Relaxed structures: amorphous Zr63Sr37 oxide

A learned potential made each cell by melting and quenching, and DFT then relaxed it at 0 K.

A cell of the glass, with its volume free (O62Sr14Zr24), relaxed in r2SCAN+rVV10:
100
Lattice="11.4307 0 0 0 11.4307 0 0 0 11.4307" pbc="T T T"
Sr 9.407 0.656 0.11
O 9.382 5.984 0.153
O 9.45 9.318 0.351
O 4.518 10.148 0.354
Zr 1.783 6.141 0.505
O 3.324 1.508 0.685
O 2.88 4.438 0.696
Sr 7.469 4.729 0.901
Sr 0.413 9.639 0.887
O 0.427 0.804 1.071
Sr 7.1 9.168 1.125
O 5.189 7.729 1.355
O 2.304 8.062 1.404
O 5.278 5.069 1.48
Zr 4.31 3.268 1.724
Zr 4.006 9.241 2.018
O 6.313 2.709 2.271
Zr 1.907 0.896 2.362
O 0.982 6.127 2.446
O 2.294 10.357 2.606
Sr 9.935 6.38 2.85
Zr 5.189 6.419 2.901
O 8.489 4.473 3.015
O 5.543 10.171 3.009
O 3.796 1.693 3.067
O 7.173 7.181 3.1
O 1.451 2.771 3.443
O 3.649 4.355 3.44
O 11.152 8.724 3.411
Zr 1.601 8.14 3.475
O 9.567 1.766 3.576
Zr 7.769 2.806 3.63
O 3.79 7.734 3.639
Zr 1.609 4.925 3.974
O 0.576 0.442 4.169
O 11.125 4.416 4.434
O 7.042 0.917 4.602
Zr 11.199 2.355 4.609
Sr 9.64 10.813 4.67
Zr 3.358 2.543 4.806
O 1.459 6.69 4.937
Zr 5.695 10.92 4.859
O 5.639 6.051 4.982
Zr 7.355 7.396 5.107
O 9.282 7.107 5.176
O 2.054 9.179 5.235
O 3.783 0.212 5.305
O 7.022 9.335 5.348
O 7.622 3.544 5.611
O 5.087 2.794 5.71
O 2.537 4.302 5.784
Zr 1.731 11.061 5.772
O 1.847 1.877 6.075
Sr 11.307 8.03 6.195
O 9.135 1.049 6.403
Zr 5.854 4.57 6.402
Sr 3.39 7.245 6.435
O 11.285 10.434 6.531
Zr 7.217 1.661 6.643
O 10.954 2.877 6.597
Sr 9.61 5.029 6.586
O 6.079 0.053 6.89
O 7.368 6.181 6.965
Zr 1.381 3.588 7.426
O 0.881 5.543 7.607
Sr 4.048 1.217 7.698
O 4.861 5.596 7.786
O 2.12 11.156 7.771
O 6.161 3.041 7.916
Zr 9.938 1.827 8.15
O 1.686 8.346 8.066
O 5.319 8.305 8.288
O 8.94 3.652 8.498
Zr 0.463 10.211 8.623
O 7.941 1.267 8.738
O 2.749 3.007 8.705
Zr 6.497 6.774 8.689
O 10.656 8.568 8.862
Sr 6.915 10.319 8.878
O 10.101 6.124 9.013
O 11.4 2.991 9.119
Zr 0.8 6.88 9.16
O 10.649 0.325 9.313
O 4.847 0.045 9.542
Zr 7.197 3.044 9.665
Sr 3.497 9.166 9.751
Sr 4.095 4.586 9.94
O 6.677 5.076 9.882
O 7.638 8.027 9.868
O 2.67 6.696 10.135
Zr 10.18 4.483 10.158
O 1.467 10.385 10.31
Sr 1.537 1.508 10.389
Zr 9.597 7.738 10.515
O 0.589 5.026 10.694
O 5.612 2.688 10.963
O 8.826 3.065 11.04
O 0.224 7.515 11.098
Zr 5.186 0.602 11.346
O 7.08 11.384 11.428

A cell of the glass, with its volume free (O62Sr14Zr24), relaxed in r2SCAN+rVV10:
100
Lattice="11.2675 0 0 0 11.2675 0 0 0 11.2675" pbc="T T T"
O 11.097 9.38 0.531
O 4.152 5.422 0.738
O 9.983 6.578 0.855
O 1.361 6.647 1.001
O 7.887 8.789 1.046
Sr 9.136 4.231 1.105
O 7.132 6.068 1.188
Zr 3.413 7.335 1.237
O 7.124 0.625 1.267
O 6.312 3.306 1.438
Zr 6.112 9.918 1.455
O 2.807 2.807 1.719
Zr 4.684 1.93 1.889
O 5.099 8.232 1.899
O 4.363 11.097 1.9
O 1.478 0.034 2.018
Sr 0.256 2.039 2.021
Zr 5.656 5.085 2.205
O 2.271 8.861 2.175
Zr 0.171 9.777 2.401
O 0.737 4.413 2.611
Zr 0.071 6.334 2.679
O 10.015 11.17 2.921
O 8.9 2.648 3.018
O 3.769 6.034 3.136
Zr 7.836 0.851 3.221
Zr 2.679 4.311 3.225
Sr 8.005 7.513 3.306
O 7.16 10.103 3.271
Zr 2.99 10.499 3.297
O 4.597 3.509 3.365
O 10.503 8.166 3.437
O 9.644 5.426 3.486
O 5.963 1.438 3.716
O 6.769 5.348 3.822
O 3.184 1.032 4.299
O 1.249 6.769 4.297
O 0.971 10.087 4.43
O 11.019 2.123 4.567
Zr 9.553 3.773 4.603
O 3.9 9.53 4.794
Zr 10.527 0.062 5.036
O 2.374 3.744 5.09
O 8.579 0.637 5.166
Zr 4.578 2.198 5.181
Sr 3.513 7.227 5.292
Sr 6.173 9.882 5.439
Zr 0.213 8.155 5.471
O 6.875 7.352 5.628
Zr 6.589 5.37 5.83
O 8.117 4 6.044
O 11 4.267 5.975
O 4.867 4.255 6.078
O 10.087 9.618 6.104
Zr 0.99 2.605 6.179
O 5.43 0.921 6.422
O 0.503 0.662 6.61
Sr 2.827 10.859 6.567
O 10.601 6.909 6.745
O 3.069 2.158 6.868
O 1.688 8.654 6.858
O 2.274 6.012 7.175
Zr 3.189 4.245 7.351
Sr 7.813 0.675 7.45
Sr 8.351 7.725 7.709
Zr 11.106 5.237 7.847
O 6.762 9.752 7.802
O 6.816 5.481 7.863
O 4.396 7.63 7.919
O 1.24 3.628 8.005
O 9.904 3.168 8.203
Sr 11.199 10.211 8.343
Zr 8.086 4.091 8.531
Zr 2.474 7.622 8.534
Sr 4.532 1.495 8.794
O 3.785 10.366 8.777
O 6.9 2.296 8.945
O 9.412 5.643 8.877
O 9.507 0.347 9.047
O 3.881 4.022 9.127
Zr 5.402 9.138 9.093
O 0.974 6.222 9.417
O 1.288 8.818 9.687
Zr 10.614 1.993 9.754
O 6.803 7.624 9.752
O 0.914 0.78 9.866
Sr 5.367 5.735 9.904
O 9.598 8.264 9.901
O 7.539 4.255 10.467
O 3.651 7.795 10.519
O 5.978 10.179 10.734
Zr 0.057 7.562 10.762
Sr 2.097 4.276 10.917
Zr 6.989 2.268 11.015
Sr 2.447 10.568 10.998
O 4.951 1.768 11.146
Zr 8.165 7.266 11.147
Sr 8.982 10.607 11.126
O 9.003 1.876 11.164
O 11.196 3.329 11.155

A cell of the glass, with its volume free (O62Sr14Zr24), relaxed in r2SCAN+rVV10:
100
Lattice="11.2961 0 0 0 11.2961 0 0 0 11.2961" pbc="T T T"
Zr 4.05 5.385 0.516
Zr 9.178 9.476 0.491
O 6.651 2.203 0.555
O 4.014 3.294 0.831
O 5.17 7.149 0.892
Zr 1.266 11.205 0.946
Zr 9.64 1.391 0.951
O 7.79 5.112 1.019
Zr 4.61 9.281 1.008
Sr 10.315 4.973 1.054
O 11.184 9.733 1.108
Zr 4.957 1.264 1.249
Zr 7.294 7.093 1.152
O 6.743 9.187 1.342
O 9.237 7.652 1.521
O 2.567 9.617 1.64
O 8.858 11.016 1.926
O 2.71 1.205 1.981
O 9.629 2.983 2.224
O 2.941 6.151 2.226
O 0.04 0.945 2.288
O 5.279 10.921 2.405
O 1.797 3.795 2.475
O 5.277 4.923 2.456
Sr 7.322 3.495 2.838
Zr 3.864 3.444 2.979
O 5.371 2.143 3.146
O 4.473 8.576 3.078
O 11.083 5.961 3.251
O 6.923 7.393 3.303
Zr 1.25 2.063 3.512
Zr 4.677 6.564 3.508
Zr 6.486 9.464 3.465
Zr 1.648 5.495 3.72
Zr 2.306 9.18 3.685
Sr 9.713 7.892 3.796
Sr 9.975 11.16 4.058
O 0.425 9.185 4.307
O 3.505 4.813 4.476
O 3.02 2.228 4.586
O 2.521 7.371 4.574
O 8.129 9.711 4.723
O 0.891 3.691 4.828
Sr 9.935 4.505 4.863
O 7.585 4.614 4.918
O 0.65 0.848 5.088
O 2.932 10.414 5.108
Sr 4.881 0.859 5.283
O 9.358 1.928 5.258
O 5.343 6.638 5.334
O 5.616 9.806 5.256
Zr 7.265 6.334 5.926
O 9.35 6.78 5.94
Zr 2.682 3.63 6.255
Sr 0.619 7.659 6.45
O 4.756 3.367 6.539
Sr 4.163 8.251 6.529
Zr 10.756 1.877 6.629
Zr 1.931 0.003 6.686
Sr 7.492 2.894 6.701
O 1.745 5.435 6.655
Zr 7.178 9.972 6.656
O 6.754 0.619 6.839
O 10.183 3.818 7.146
O 1.47 2.169 7.152
O 7.033 7.987 7.217
O 6.762 5.308 7.543
O 0.065 11.191 7.486
O 2.363 9.5 7.752
O 3.424 0.645 7.904
O 8.73 10.16 8
O 3.971 6.272 8.244
Zr 5.066 4.444 8.255
O 5.447 9.852 8.311
O 9.648 1.687 8.42
O 3.076 3.819 8.461
O 0.536 6.998 8.737
Sr 9.197 7.436 8.669
Zr 1.971 5.589 8.78
O 6.464 2.993 9.019
Zr 10.047 3.667 9.142
Zr 10.122 11.002 9.146
Zr 3.669 10.334 9.184
Sr 6.748 0.57 9.4
Sr 5.794 7.549 9.356
O 8.736 5.077 9.613
Sr 2.013 2.1 9.686
O 0.562 4.156 9.74
O 10.346 9.195 10.039
O 5.532 5.103 10.36
O 2.032 10.914 10.373
O 3.851 8.722 10.482
Zr 7.262 3.877 10.693
O 2.521 6 10.735
O 7.824 7.94 10.661
Sr 1.318 8.311 10.722
O 8.741 11.272 10.673
O 11.23 1.037 10.939
O 9.114 2.891 10.858
O 4.778 11.206 10.992

A cell of the glass, with its volume free (O62Sr14Zr24), relaxed in r2SCAN+rVV10:
100
Lattice="11.5514 0 0 0 11.5514 0 0 0 11.5514" pbc="T T T"
Zr 6.599 8.589 0.066
Sr 4.822 1.189 0.25
O 8.667 9.528 0.275
Sr 10.593 5.606 0.383
O 0.807 7.351 0.364
O 6.581 3.767 0.497
Zr 8.479 2.792 0.685
O 7.178 1.178 0.774
Zr 1.29 11.156 1.272
O 0.775 1.437 1.421
Zr 6.69 5.672 1.47
O 3.293 11.226 1.458
O 7.576 7.5 1.625
O 8.668 4.751 1.67
O 6.197 9.768 1.819
O 11.334 9.786 1.802
O 4.818 6.234 2.18
O 10.326 7.333 2.229
Zr 0.72 7.968 2.204
O 2.751 8.462 2.241
Zr 9.198 8.952 2.257
O 9.121 2.396 2.598
Zr 4.375 9.809 2.583
O 5.101 2.364 2.924
Sr 6.983 0.674 3.272
O 1.481 6.398 3.292
O 9.134 10.858 3.267
Sr 10.98 1.254 3.508
O 6.881 5.083 3.479
Zr 8.658 4.05 3.697
Zr 3.452 6.724 3.664
O 1.396 11.272 3.677
O 4.744 11.173 3.977
Sr 3.105 1.502 4.055
O 4.643 8.339 4.086
O 8.657 8.466 4.207
Zr 5.554 3.668 4.292
O 3.624 4.7 4.304
Sr 6.683 7.26 4.513
O 10.086 4.93 4.623
O 7.363 2.801 4.731
O 11.192 9.176 4.903
Sr 0.903 4.947 5.066
O 0.972 2.538 5.201
Zr 9.375 10.126 5.181
Zr 1.022 10.533 5.48
O 2.441 9.215 5.748
O 10.701 0.171 5.794
O 3.088 6.595 5.916
O 4.586 2.87 5.975
O 5.777 5.417 5.967
Sr 9.973 7.087 6.009
Sr 4.734 9.878 6.015
O 8.027 11.339 6.287
Zr 3.986 4.849 6.508
O 6.754 8.491 6.564
O 1.95 0.419 6.81
O 0.577 6.6 6.924
Zr 0.992 2.303 7.165
O 9.469 9.329 7.176
Zr 2.214 7.93 7.357
Zr 9.548 0.631 7.541
O 2.157 4.061 7.492
O 8.674 5.758 7.463
Sr 6.259 1.944 7.609
O 8.754 2.376 7.694
O 11.112 3.753 7.873
Zr 7.578 9.73 7.854
O 5.845 10.896 7.98
Sr 6.476 6.555 8.08
O 4.026 8.566 8.124
O 1.06 9.58 8.077
O 11.358 0.924 8.403
Zr 9.134 4.26 8.591
O 4.431 5.015 8.556
Zr 0.558 5.496 8.684
O 7.119 4.103 8.945
Zr 1.672 11.343 8.911
O 2.025 1.9 9.101
O 8.615 11.264 9.121
O 1.817 7.039 9.218
Zr 3.036 3.621 9.472
O 6.939 8.639 9.482
Zr 4.836 9.864 9.487
O 10.475 6.13 9.555
O 4.859 2.539 9.696
O 3.456 11.21 9.763
Sr 11.353 8.628 10.013
O 1.25 4.345 10.258
Zr 5.72 4.353 10.334
Sr 0.001 2.14 10.665
O 9.502 3.72 10.683
O 6.244 10.747 10.83
O 0.841 10.965 10.779
O 3.83 4.454 11.139
O 6.228 6.328 11.079
Zr 8.185 11.358 11.126
O 4.644 8.671 11.197
Sr 3.157 6.78 11.421
O 9.581 1.169 11.532

A cell of the glass, with its volume free (O62Sr14Zr24), relaxed in r2SCAN+rVV10:
100
Lattice="11.3458 0 0 0 11.3458 0 0 0 11.3458" pbc="T T T"
O 5.159 0.795 0.037
Sr 6.06 9.809 0.274
Sr 7.33 1.88 0.446
Zr 10.24 7.861 0.416
O 3.151 7.021 0.472
O 8.733 3.879 0.78
Zr 7.913 5.623 0.858
Sr 3.453 2.225 0.976
O 0.767 7.826 1.025
O 3.196 4.613 1.134
O 0.126 5.137 1.271
O 9.918 9.737 1.356
O 9.483 0.987 1.488
O 3.608 9.662 1.513
Zr 1.849 6.053 1.721
Sr 10.967 2.771 1.815
O 8.972 7.208 1.916
O 7.002 11.136 1.948
O 6.171 8.106 2.085
Sr 1.135 9.913 2.345
O 5.637 2.498 2.436
O 1.802 2.397 2.707
Zr 8.82 10.95 2.783
Sr 5.006 4.875 2.954
O 7.508 5.431 2.962
Zr 4.368 8.692 3.012
O 3.27 6.873 3.21
Zr 5.936 0.805 3.406
Zr 7.509 7.459 3.521
Sr 10.313 5.706 3.66
O 1.341 5.379 3.826
O 0.107 7.999 3.821
O 5.121 10.323 3.908
O 10.625 10.87 3.889
O 7.859 0.926 4.132
O 8.37 9.381 4.084
O 10.916 2.767 4.347
Zr 1.733 3.314 4.442
O 2.63 9.136 4.351
Sr 8.075 3.416 4.632
O 3.699 3.49 4.626
O 5.787 7.394 4.604
Zr 1.876 7.329 4.755
O 8.999 7.214 5.04
Zr 10.244 8.897 5.144
Zr 11.119 0.893 5.331
O 5.291 1.102 5.322
O 5.924 4.725 5.271
O 1.639 1.434 5.521
Sr 6.71 10.146 5.741
O 9.629 4.69 5.893
Zr 4.997 2.967 6.079
Sr 3.22 10.875 6.135
Zr 5.076 6.297 6.219
O 0.101 10.341 6.212
O 3.01 6.685 6.349
O 0.457 7.665 6.416
O 1.394 4.327 6.571
O 9.917 1.774 6.703
O 7.013 2.828 6.749
O 4.937 8.844 6.765
Zr 10.811 3.729 7.109
O 9.492 8.951 7.278
O 4.383 4.492 7.418
Sr 8.948 6.529 7.391
O 4.063 1.85 7.622
O 6.424 6.62 7.648
O 7.655 11.183 7.664
Zr 1.467 6.28 7.817
Zr 8.185 1.815 7.938
Zr 0.185 9.406 8.09
O 11.005 5.475 8.238
O 1.776 10.625 8.38
O 0.902 2.68 8.541
Zr 2.917 3.366 8.558
O 9.131 3.498 8.61
Zr 5.457 8.415 8.581
Zr 8.596 9.943 8.946
O 10.523 11.209 8.938
Sr 6.476 4.418 8.953
O 1.223 7.903 8.961
O 6.675 1.978 9.354
O 2.304 5.177 9.391
O 4.811 10.256 9.357
Zr 1.018 0.88 9.508
Zr 4.872 0.956 9.49
O 4.247 7.19 9.455
O 7.223 8.653 9.547
O 2.882 1.563 9.939
O 4.366 3.611 10.011
O 10.199 9.044 10.067
Sr 10.657 4.318 10.373
O 8.274 11.181 10.527
Sr 2.598 9.04 10.634
Zr 4.004 5.588 10.77
O 9.194 6.351 10.777
O 11.056 1.794 10.864
O 0.933 10.864 11.227
Zr 10.224 11.232 11.229
O 6.065 5.445 11.33

A cell of the glass, with its volume free (O62Sr14Zr24), relaxed in r2SCAN+rVV10:
100
Lattice="11.3445 0 0 0 11.3445 0 0 0 11.3445" pbc="T T T"
O 10.016 7.963 0.018
O 0.07 10.294 0.061
O 8.924 0.844 0.167
Zr 5.448 9.527 0.417
O 7.589 9.624 0.586
Sr 5.253 5.255 0.712
O 6.447 7.399 0.68
Zr 10.92 0.834 0.873
O 1.365 7.944 1.207
O 10.887 5.318 1.471
O 5.61 11.311 1.496
Sr 8.595 3.804 1.588
Zr 1.569 5.721 1.607
Sr 3.469 1.865 1.736
Zr 10.883 8.944 1.725
Zr 7.858 11.277 1.797
O 3.446 6.485 2.011
O 4.653 8.929 2.241
O 9.88 10.718 2.207
O 1.139 0.975 2.286
O 10.318 2.33 2.281
O 2.145 3.924 2.447
O 7.529 1.786 2.469
O 5.154 3.756 2.618
O 9.763 7.683 2.815
Sr 7.358 7.797 2.924
Zr 2.657 8.286 2.956
Zr 0.624 2.962 3.251
O 0.727 9.215 3.409
O 7.162 10.168 3.38
O 1.221 6.541 3.477
O 2.961 10.366 3.459
Zr 5.017 10.651 3.495
Zr 6.183 2.578 3.866
O 4.577 1.223 3.97
O 7.794 4.06 4.022
Sr 3.854 5.157 4.104
Zr 10.615 6.357 4.145
Zr 1.068 11.131 4.062
O 10.849 4.284 4.376
O 5.893 6.668 4.432
O 1.377 1.904 4.734
Sr 9.381 2.099 4.675
O 3.253 7.718 4.866
O 10.553 11.282 5.034
O 8.64 6.535 5.095
O 7.264 1.325 5.207
O 5.325 9.893 5.343
O 5.565 3.722 5.486
Zr 7.069 5.263 5.508
Sr 7.994 10.421 5.604
Zr 5.047 7.962 5.835
O 11.189 6.781 5.973
O 1.653 10.779 5.992
Sr 3.19 1.455 6.424
Sr 1.53 8.382 6.684
Sr 10.712 4.558 6.857
O 5.545 6.092 6.867
Zr 11.26 0.026 6.992
O 10.402 1.917 6.983
O 6.746 8.598 7.125
Sr 6.777 2.314 7.24
O 8.05 4.527 7.286
Sr 9.089 7.576 7.332
O 10.573 9.499 7.369
O 4.175 8.266 7.739
O 7.345 11.292 7.762
O 4.116 11.126 8.029
O 1.029 3.571 8.124
O 1.405 0.93 8.305
Zr 5.82 10.085 8.33
O 4.676 2.574 8.52
Zr 5.527 6.948 8.656
Zr 11.085 2.328 8.983
O 1.442 9.465 9.03
O 10.388 0.133 9.069
O 8.618 2.267 9.091
O 7.507 6.495 9.103
O 10.987 7.246 9.146
Zr 8.14 4.412 9.433
Zr 2.702 11.078 9.439
Sr 2.827 4.094 9.498
O 10.196 4.372 9.466
O 8.721 9.393 9.484
Zr 8.382 0.29 9.586
Zr 10.794 9.326 9.616
O 4.272 6.063 9.844
O 6.104 8.665 9.814
O 6.273 0.08 10.081
Zr 5.205 2.034 10.296
Sr 2.512 7.715 10.316
O 6.77 3.545 10.598
O 3.79 9.67 10.65
O 3.459 0.972 10.752
Zr 10.699 5.948 10.758
Zr 7.944 7.821 10.766
O 0.338 2.098 10.892
O 1.396 5.6 10.897
O 8.642 5.654 11.136
O 4.135 3.338 11.306
